Relaxed structures: Im-3m Mo(110) on Fd-3m TiW(110) [bcc (110)]

12 cells of Mo(110) on 3 of TiW(110), with [1-1-2] along [1-1-2]; the film is strained by +0.7% and +0.7% in the plane and −0.4% along its normal. The learned potential PET-MAD placed the film on the substrate, for up to three pairs of terminations. DFT then relaxed up to 6 Å on each side of the interface, with the rest of the substrate held and the rest of the film rigid, and the same atoms of each slab alone.

The interface (Mo72Ti36W36), relaxed in r2SCAN+rVV10:
144
Lattice="4.4839 6.3411 0 -8.9677 6.3411 0 0 0 38.4" pbc="T T F"
Ti -2.241 3.147 7
Ti -4.483 4.777 7.003
Ti 0.001 4.777 7.003
Ti -6.725 9.488 7
Ti -2.241 9.488 7
Ti -4.483 11.118 7.003
W 0 1.574 7.186
W -6.725 6.344 7.181
W -2.241 6.344 7.181
W 2.243 6.344 7.181
W -4.484 7.915 7.186
W 0 7.915 7.186
W -4.485 3.178 9.244
W -0.001 3.178 9.244
W -2.242 4.745 9.244
W 2.242 4.745 9.244
W -4.485 9.519 9.244
W -2.242 11.087 9.244
Ti -2.243 1.586 9.284
Ti -4.485 6.337 9.285
Ti -0.001 6.337 9.285
Ti -6.726 7.927 9.284
Ti -2.242 7.927 9.284
Ti -4.485 12.678 9.285
W 0 1.585 11.505
Ti -2.242 3.171 11.505
Ti 2.242 3.171 11.505
Ti -4.484 4.756 11.505
Ti 0 4.756 11.505
W -6.726 6.341 11.505
W -2.242 6.341 11.505
W 2.242 6.341 11.505
W -4.484 7.926 11.505
W 0 7.926 11.505
Ti -2.242 9.512 11.505
Ti -4.484 11.097 11.505
W -4.482 3.17 13.742
W -0.006 3.183 13.734
W -6.711 4.747 13.74
W -2.232 4.747 13.733
W 2.244 4.761 13.742
W -4.495 9.525 13.74
Ti -2.224 1.575 13.754
Ti -8.938 6.333 13.752
Ti -4.468 6.331 13.755
Ti -0.014 6.355 13.754
Ti -6.738 7.941 13.755
Ti -2.268 7.939 13.752
W -0.001 1.586 15.977
Ti -2.264 3.186 15.99
Ti 0.029 4.749 15.99
Ti -4.5 4.768 15.98
W -2.234 6.349 15.977
W -6.723 6.356 15.979
W 2.244 6.355 15.955
W -4.48 7.919 15.978
W 0.004 7.92 15.955
Ti -6.702 9.508 15.979
Ti -2.243 9.499 15.963
Ti -4.475 11.117 15.963
W -4.373 3.113 18.187
W -0.01 3.2 18.159
W -2.223 4.737 18.159
W 2.14 4.825 18.187
Ti -4.467 6.323 18.192
Ti -0.132 6.456 18.237
Ti 2.384 7.823 18.237
Ti -6.734 7.955 18.192
W -4.598 9.621 18.198
W -2.119 10.999 18.198
Ti -2.383 8.053 18.262
Ti -4.333 12.566 18.262
Mo -0.308 1.819 20.465
Mo -2.56 3.398 20.487
Mo 0.332 4.54 20.487
Mo -4.81 4.997 20.494
Mo 3.36 5.554 20.494
Mo -1.92 6.12 20.465
Mo -7.05 6.565 20.495
Mo 1.128 7.14 20.49
Mo -4.146 7.715 20.496
Mo -1.105 8.725 20.493
Mo -6.385 9.283 20.494
Mo -3.356 10.31 20.501
Mo -1.864 1.319 22.678
Mo 1.121 2.386 22.683
Mo -4.106 2.911 22.677
Mo -1.113 3.97 22.679
Mo -6.339 4.497 22.686
Mo 1.879 5.028 22.677
Mo -3.348 5.554 22.683
Mo -8.584 6.08 22.69
Mo -0.363 6.62 22.678
Mo -5.597 7.14 22.684
Mo -2.611 8.2 22.69
Mo -4.856 9.784 22.686
Mo -0.364 1.855 24.887
Mo -2.602 3.438 24.886
Mo 0.375 4.502 24.886
Mo -4.846 5.026 24.887
Mo 3.369 5.555 24.887
Mo -1.863 6.085 24.887
Mo -7.091 6.61 24.887
Mo 1.129 7.141 24.881
Mo -4.103 7.671 24.887
Mo -1.111 8.726 24.887
Mo -6.348 9.255 24.887
Mo -3.355 10.311 24.89
Mo -1.86 1.328 27.097
Mo 1.129 2.385 27.097
Mo -4.102 2.913 27.097
Mo -1.113 3.97 27.097
Mo -6.344 4.498 27.097
Mo 1.876 5.027 27.097
Mo -3.355 5.555 27.097
Mo -8.586 6.084 27.097
Mo -0.366 6.612 27.097
Mo -5.597 7.141 27.097
Mo -2.607 8.197 27.097
Mo -4.849 9.783 27.097
Mo -0.363 1.857 29.314
Mo -2.605 3.442 29.314
Mo 0.384 4.499 29.314
Mo -4.847 5.028 29.314
Mo 3.373 5.556 29.314
Mo -1.858 6.084 29.314
Mo -7.089 6.613 29.314
Mo 1.131 7.141 29.314
Mo -4.1 7.67 29.314
Mo -1.11 8.727 29.314
Mo -6.342 9.255 29.314
Mo -3.352 10.312 29.314
Mo -1.856 1.326 31.415
Mo 1.133 2.383 31.415
Mo -4.098 2.912 31.415
Mo -1.109 3.968 31.415
Mo -6.34 4.497 31.415
Mo 1.881 5.025 31.415
Mo -3.35 5.554 31.415
Mo -8.582 6.082 31.415
Mo -0.361 6.611 31.415
Mo -5.592 7.139 31.415
Mo -2.603 8.196 31.415
Mo -4.845 9.781 31.415

The strained slab of Im-3m Mo(110) alone (Mo72), relaxed in r2SCAN+rVV10:
72
Lattice="4.4839 6.3411 0 -8.9677 6.3411 0 0 0 24" pbc="T T F"
Mo -0.364 1.859 6.56
Mo -2.606 3.445 6.56
Mo 0.383 4.502 6.56
Mo -4.848 5.03 6.56
Mo 3.373 5.558 6.56
Mo -1.858 6.087 6.56
Mo -7.09 6.615 6.56
Mo 1.131 7.144 6.56
Mo -4.1 7.672 6.56
Mo -1.111 8.729 6.56
Mo -6.342 9.257 6.56
Mo -3.353 10.314 6.56
Mo -1.859 1.33 8.656
Mo 1.131 2.387 8.656
Mo -4.101 2.916 8.656
Mo -1.111 3.972 8.656
Mo -6.342 4.501 8.656
Mo 1.878 5.029 8.656
Mo -3.353 5.558 8.656
Mo -8.584 6.086 8.656
Mo -0.364 6.615 8.656
Mo -5.595 7.143 8.656
Mo -2.606 8.2 8.656
Mo -4.848 9.785 8.656
Mo -0.364 1.859 10.883
Mo -2.606 3.444 10.883
Mo 0.383 4.501 10.883
Mo -4.848 5.03 10.883
Mo 3.372 5.558 10.883
Mo -1.859 6.086 10.883
Mo -7.09 6.615 10.883
Mo 1.13 7.143 10.883
Mo -4.101 7.672 10.883
Mo -1.112 8.729 10.883
Mo -6.343 9.257 10.883
Mo -3.353 10.314 10.883
Mo -1.86 1.331 13.099
Mo 1.13 2.388 13.099
Mo -4.101 2.916 13.099
Mo -1.112 3.973 13.099
Mo -6.343 4.501 13.099
Mo 1.877 5.03 13.099
Mo -3.354 5.558 13.099
Mo -8.585 6.087 13.099
Mo -0.365 6.615 13.099
Mo -5.596 7.144 13.099
Mo -2.607 8.2 13.099
Mo -4.849 9.786 13.099
Mo -0.363 1.86 15.316
Mo -2.604 3.445 15.316
Mo 0.385 4.502 15.316
Mo -4.846 5.031 15.316
Mo 3.374 5.559 15.316
Mo -1.857 6.087 15.316
Mo -7.088 6.616 15.316
Mo 1.132 7.144 15.316
Mo -4.099 7.673 15.316
Mo -1.11 8.73 15.316
Mo -6.341 9.258 15.316
Mo -3.352 10.315 15.316
Mo -1.855 1.329 17.417
Mo 1.134 2.386 17.417
Mo -4.097 2.915 17.417
Mo -1.108 3.972 17.417
Mo -6.339 4.5 17.417
Mo 1.881 5.028 17.417
Mo -3.35 5.557 17.417
Mo -8.581 6.085 17.417
Mo -0.361 6.614 17.417
Mo -5.592 7.142 17.417
Mo -2.603 8.199 17.417
Mo -4.844 9.784 17.417
